Relaxed structures from a DFT study of cleavage through a sheet of Be on Cu sites in the (111) plane of Cu (Fm-3m); 4.52 Be per nm² or 1 per 4 primitive cells of the plane, neutral cell, cut between atomic planes 2.06 Å apart

They can include metastable forms, forms that only their symmetry keeps from distorting, and reference structures, such as a clean host or a free molecule. Many lattices were held, and may come from another functional. Learned potentials proposed many of the starting structures, and made any amorphous part.

A slab (1 Be and 27 Cu atoms), relaxed in r2SCAN with the first 4 atoms held:
28
Lattice="5.0534 0 0 2.5267 4.3764 0 0 0 24.9" pbc="T T F"
Cu 1.264 0.729 12.439
Cu 3.791 0.729 12.439
Cu 2.527 2.918 12.439
Cu 5.054 2.918 12.439
Cu 1.264 0.729 6.29
Cu 3.791 0.729 6.29
Cu 2.527 2.918 6.29
Cu 5.054 2.918 6.29
Cu 2.527 1.459 8.333
Cu 5.054 1.459 8.333
Cu 3.791 3.647 8.333
Cu 6.317 3.647 8.332
Cu 0 0 10.383
Cu 2.528 0 10.383
Cu 1.264 2.188 10.383
Cu 3.791 2.188 10.382
Cu 2.526 1.458 14.504
Cu 5.055 1.458 14.504
Cu 3.791 3.648 14.504
Cu 6.317 3.647 14.509
Cu 3.791 2.188 16.539
Cu 0.008 0.004 16.564
Cu 2.52 0.004 16.564
Cu 1.264 2.179 16.564
Be 1.264 0.729 18.415
Cu 3.791 0.732 18.57
Cu 2.529 2.916 18.57
Cu 5.052 2.916 18.57

A periodic cell of the crystal with a sheet of the guest (BeCu27), relaxed in r2SCAN with its height free:
{"group": "R-3m", "cell": {"a": 5.053, "c": 43.134}, "sites": [["Be", "3a", 0, 0, 0], ["Cu", "6c", 0, 0, 0.1429], ["Cu", "6c", 0, 0, 0.2857], ["Cu", "6c", 0, 0, 0.428], ["Cu", "9e", 0, 0.5, 0], ["Cu", "18h", 0.0002, 0.5001, 0.1427], ["Cu", "18h", 0.0007, 0.5004, 0.5717], ["Cu", "18h", 0.0037, 0.5018, 0.7133]]}
